Relaxed crystal structures

Pt2In2Te5 (I4/mmm), relaxed in r2SCAN+rVV10:
{"group": "I4/mmm", "cell": {"a": 4.086, "c": 29.978}, "sites": [["Pt", "4e", 0, 0, 0.0856], ["In", "4e", 0, 0, 0.4161], ["Te", "2a", 0, 0, 0], ["Te", "4e", 0, 0, 0.1698], ["Te", "4e", 0, 0, 0.3041]]}

Pt2In2Te5 (P2/m), relaxed in r2SCAN+rVV10:
{"group": "P2/m", "cell": {"a": 8.296, "b": 4.042, "c": 8.851, "beta": 101.86}, "sites": [["Pt", "1a", 0, 0, 0], ["Pt", "1e", 0.5, 0.5, 0], ["In", "2n", 0.4054, 0.5, 0.2652], ["Te", "2m", 0.2943, 0, 0.895], ["Te", "2n", 0.0548, 0.5, 0.206], ["Te", "1g", 0.5, 0, 0.5]]}

Pt2In2Te5 (P-3m1), relaxed in r2SCAN+rVV10:
{"group": "P-3m1", "cell": {"a": 4.11, "c": 103.586}, "sites": [["In", "2c", 0, 0, 0.0134], ["Te", "2d", "1/3", "2/3", 0.0278], ["Te", "2c", 0, 0, 0.0609], ["In", "2d", "1/3", "2/3", 0.0753], ["In", "2d", "1/3", "2/3", 0.102], ["Te", "2c", 0, 0, 0.1164], ["Te", "2d", "1/3", "2/3", 0.1496], ["In", "2c", 0, 0, 0.164], ["In", "2c", 0, 0, 0.1907], ["Te", "2d", "1/3", "2/3", 0.2051], ["Te", "2d", "2/3", "1/3", 0.236], ["Pt", "2c", 0, 0, 0.2488], ["Te", "2d", "1/3", "2/3", 0.2616], ["Te", "2d", "2/3", "1/3", 0.286], ["Pt", "2c", 0, 0, 0.2987], ["Te", "2d", "1/3", "2/3", 0.3116], ["Te", "2d", "2/3", "1/3", 0.3359], ["Pt", "2c", 0, 0, 0.3485], ["Te", "2d", "1/3", "2/3", 0.3616], ["Te", "2d", "2/3", "1/3", 0.3858], ["Pt", "2c", 0, 0, 0.3981], ["In", "2d", "1/3", "2/3", 0.4117], ["Pt", "2c", 0, 0, 0.4254], ["Te", "2d", "2/3", "1/3", 0.4376], ["Te", "2d", "1/3", "2/3", 0.4621], ["Pt", "2c", 0, 0, 0.4751], ["Te", "2d", "2/3", "1/3", 0.4878]]}

Pt2In2Te5 (P-3), relaxed in r2SCAN+rVV10:
{"group": "P-3", "cell": {"a": 7.87, "c": 40.597}, "sites": [["Pt", "2c", 0, 0, 0.0668], ["Pt", "6g", 0.5003, 0.0002, 0.0676], ["Te", "6g", 0.1712, 0.8292, 0.0332], ["In", "2d", "2/3", "1/3", 0.0275], ["Te", "6g", 0.8324, 0.1682, 0.1011], ["In", "2d", "1/3", "2/3", 0.108], ["Pt", "2c", 0, 0, 0.203], ["Pt", "6g", 0.4985, -0.0002, 0.2036], ["Te", "6g", 0.1673, 0.8302, 0.1686], ["Te", "2d", "2/3", "1/3", 0.1692], ["Te", "6g", 0.8309, 0.1637, 0.2385], ["Te", "2d", "1/3", "2/3", 0.2393], ["Te", "6g", 0.3335, -0.0018, 0.3289], ["In", "6g", 0.6675, 0.0008, 0.3597], ["In", "6g", 0.6673, 0.0007, 0.4285], ["Te", "6g", 0.3333, -0.0006, 0.4592]]}

Pt2In2Te5 (P-3), relaxed in r2SCAN+rVV10:
{"group": "P-3", "cell": {"a": 7.912, "c": 39.582}, "sites": [["Pt", "2c", 0, 0, 0.069], ["Pt", "6g", 0.4999, -0.0003, 0.0687], ["Te", "6g", 0.1665, 0.8335, 0.0336], ["Te", "2d", "2/3", "1/3", 0.0332], ["Te", "6g", 0.8313, 0.1688, 0.1047], ["Te", "2d", "1/3", "2/3", 0.1042], ["Pt", "2c", 0, 0, 0.208], ["Pt", "6g", 0.5022, 0.0046, 0.2078], ["Te", "6g", 0.1681, 0.8318, 0.1736], ["In", "2d", "2/3", "1/3", 0.1661], ["Te", "6g", 0.8318, 0.1679, 0.243], ["In", "2d", "1/3", "2/3", 0.2455], ["Te", "2c", 0, 0, 0.3257], ["Te", "2d", "2/3", "1/3", 0.3257], ["Te", "2d", "1/3", "2/3", 0.3267], ["In", "6g", 0.333, 0.0051, 0.3574], ["In", "6g", 0.3334, -0.0008, 0.4279], ["Te", "6g", 0.6664, -0.0002, 0.4587]]}

Pt2In2Te5 (P3m1), relaxed in r2SCAN+rVV10:
{"group": "P3m1", "cell": {"a": 8.196, "c": 12.877}, "sites": [["In", "1a", 0, 0, 0.284], ["Pt", "3d", 0.5009, 0.4991, 0.2783], ["Te", "3d", 0.1785, 0.8215, 0.169], ["Te", "1c", "2/3", "1/3", 0.1358], ["Te", "3d", 0.8187, 0.1813, 0.3874], ["In", "1b", "1/3", "2/3", 0.3894], ["In", "1a", 0, 0, 0.6891], ["Pt", "3d", 0.4998, 0.5002, 0.6921], ["Te", "3d", 0.1821, 0.8179, 0.579], ["Te", "1c", "2/3", "1/3", 0.5872], ["Te", "3d", 0.8231, 0.1769, 0.8073], ["Te", "1b", "1/3", "2/3", 0.8056], ["In", "3d", 0.4976, 0.5024, -0.0114]]}

Pt2In2Te5 (P63/mmc), relaxed in r2SCAN+rVV10:
{"group": "P6_3/mmc", "cell": {"a": 4.111, "c": 64.791}, "sites": [["In", "2a", 0, 0, 0], ["Te", "4f", "1/3", "2/3", 0.0282], ["In", "4f", "2/3", "1/3", 0.0598], ["Te", "4e", 0, 0, 0.084], ["Te", "4f", "1/3", "2/3", 0.1284], ["Pt", "4f", "2/3", "1/3", 0.1488], ["Te", "4e", 0, 0, 0.1693], ["Te", "4f", "1/3", "2/3", 0.2086], ["Pt", "4f", "2/3", "1/3", 0.2283], ["In", "2b", 0, 0, 0.25]]}

Pt2In2Te5 (P-3m1), relaxed in r2SCAN+rVV10:
{"group": "P-3m1", "cell": {"a": 4.134, "c": 67.804}, "sites": [["In", "2d", "1/3", "2/3", 0.0128], ["Pt", "2d", "2/3", "1/3", 0.0306], ["Te", "2c", 0, 0, 0.0496], ["Te", "2d", "1/3", "2/3", 0.0861], ["Pt", "2d", "2/3", "1/3", 0.1058], ["Te", "2c", 0, 0, 0.125], ["Te", "2d", "1/3", "2/3", 0.1617], ["Pt", "2d", "2/3", "1/3", 0.1812], ["Te", "2c", 0, 0, 0.2005], ["Te", "2d", "1/3", "2/3", 0.2374], ["Pt", "2d", "2/3", "1/3", 0.2567], ["Te", "2c", 0, 0, 0.2762], ["Te", "2d", "1/3", "2/3", 0.3227], ["In", "2d", "2/3", "1/3", 0.3445], ["In", "2d", "2/3", "1/3", 0.3854], ["Te", "2d", "1/3", "2/3", 0.4072], ["Te", "2d", "2/3", "1/3", 0.4578], ["In", "2c", 0, 0, 0.4796]]}

Pt6InTe10 (P63/mmc), no spin, relaxed in r2SCAN+rVV10:
{"group": "P6_3/mmc", "cell": {"a": 4.042, "c": 58.399}, "sites": [["Te", "4f", "1/3", "2/3", 0.0223], ["Pt", "4e", 0, 0, 0.0455], ["Te", "4f", "2/3", "1/3", 0.0688], ["Te", "4f", "1/3", "2/3", 0.1128], ["Pt", "4e", 0, 0, 0.1358], ["Te", "4f", "2/3", "1/3", 0.1595], ["Te", "4f", "1/3", "2/3", 0.2031], ["Pt", "4e", 0, 0, 0.2254], ["In", "2d", "2/3", "1/3", 0.25]]}

Pt4InTe7 (P-3m1), no spin, relaxed in r2SCAN+rVV10:
{"group": "P-3m1", "cell": {"a": 8.033, "c": 21.388}, "sites": [["Pt", "2c", 0, 0, 0.1238], ["Pt", "6i", 0.5, 0.5, 0.1252], ["Te", "6i", 0.1714, 0.8286, 0.062], ["In", "2d", "2/3", "1/3", 0.0516], ["Te", "6i", 0.8316, 0.1684, 0.1867], ["In", "2d", "1/3", "2/3", 0.1994], ["Pt", "2c", 0, 0, 0.3751], ["Pt", "6i", 0.5001, 0.4999, 0.3758], ["Te", "6i", 0.1689, 0.8311, 0.3106], ["Te", "2d", "2/3", "1/3", 0.3111], ["Te", "6i", 0.8335, 0.1665, 0.4392], ["Te", "2d", "1/3", "2/3", 0.4403]]}

Pt2In2Te5 (P3m1), relaxed in r2SCAN+rVV10:
{"group": "P3m1", "cell": {"a": 8.18, "c": 32.84}, "sites": [["In", "1c", "2/3", "1/3", 0.0328], ["Te", "3d", 0.1715, 0.8285, 0.0395], ["Pt", "1a", 0, 0, 0.0786], ["Pt", "3d", 0.5, 0.5, 0.0791], ["Te", "3d", 0.8306, 0.1694, 0.1182], ["In", "1b", "1/3", "2/3", 0.1266], ["Te", "3d", 0.1687, 0.8313, 0.1973], ["Te", "1c", "2/3", "1/3", 0.1976], ["Pt", "1a", 0, 0, 0.238], ["Pt", "3d", 0.5, 0.5, 0.2385], ["Te", "3d", 0.8336, 0.1664, 0.2805], ["Te", "1b", "1/3", "2/3", 0.2815], ["In", "3d", 0.1667, 0.8333, 0.3463], ["In", "1c", "2/3", "1/3", 0.3461], ["Te", "1a", 0, 0, 0.4014], ["Te", "3d", 0.5002, 0.4998, 0.4015], ["In", "3d", 0.8334, 0.1666, 0.4633], ["In", "1b", "1/3", "2/3", 0.4629], ["Te", "3d", 0.1669, 0.8331, 0.5199], ["Te", "1c", "2/3", "1/3", 0.5198], ["In", "1a", 0, 0, 0.5807], ["In", "3d", 0.4998, 0.5002, 0.5811], ["Te", "3d", 0.8335, 0.1665, 0.6293], ["Te", "1b", "1/3", "2/3", 0.6296], ["Te", "3d", 0.1667, 0.8333, 0.7192], ["Te", "1c", "2/3", "1/3", 0.7187], ["Pt", "1a", 0, 0, 0.7602], ["Pt", "3d", 0.4999, 0.5001, 0.76], ["Te", "3d", 0.832, 0.168, 0.8007], ["Te", "1b", "1/3", "2/3", 0.8006], ["In", "1c", "2/3", "1/3", 0.8724], ["Te", "3d", 0.1693, 0.8307, 0.8807], ["Pt", "1a", 0, 0, 0.9202], ["Pt", "3d", 0.4997, 0.5003, 0.9195], ["Te", "3d", 0.8282, 0.1718, 0.9593], ["In", "1b", "1/3", "2/3", 0.9665]]}

Pt2In2Te5 (C2/m), relaxed in r2SCAN+rVV10:
{"group": "C2/m", "cell": {"a": 72.604, "b": 4.121, "c": 6.88, "beta": 92.72}, "sites": [["Pt", "4i", 0.0358, 0, 0.0295], ["Pt", "4i", 0.1656, 0, 0.6826], ["Pt", "4i", 0.3003, 0, 0.7753], ["Pt", "4i", 0.4628, 0, 0.472], ["In", "4i", 0.1481, 0, 0.336], ["In", "4i", 0.221, 0, 0.3358], ["In", "4i", 0.2837, 0, 0.104], ["In", "4i", 0.3902, 0, 0.3876], ["Te", "4i", 0.0184, 0, 0.6789], ["Te", "4i", 0.0561, 0, 0.3694], ["Te", "4i", 0.0918, 0, 0.7868], ["Te", "4i", 0.1786, 0, 0.0789], ["Te", "4i", 0.2381, 0, 0.7359], ["Te", "4i", 0.313, 0, 0.4198], ["Te", "4i", 0.3545, 0, 0.1947], ["Te", "4i", 0.3782, 0, 0.7662], ["Te", "4i", 0.4451, 0, 0.1185], ["Te", "4i", 0.4822, 0, 0.8137]]}
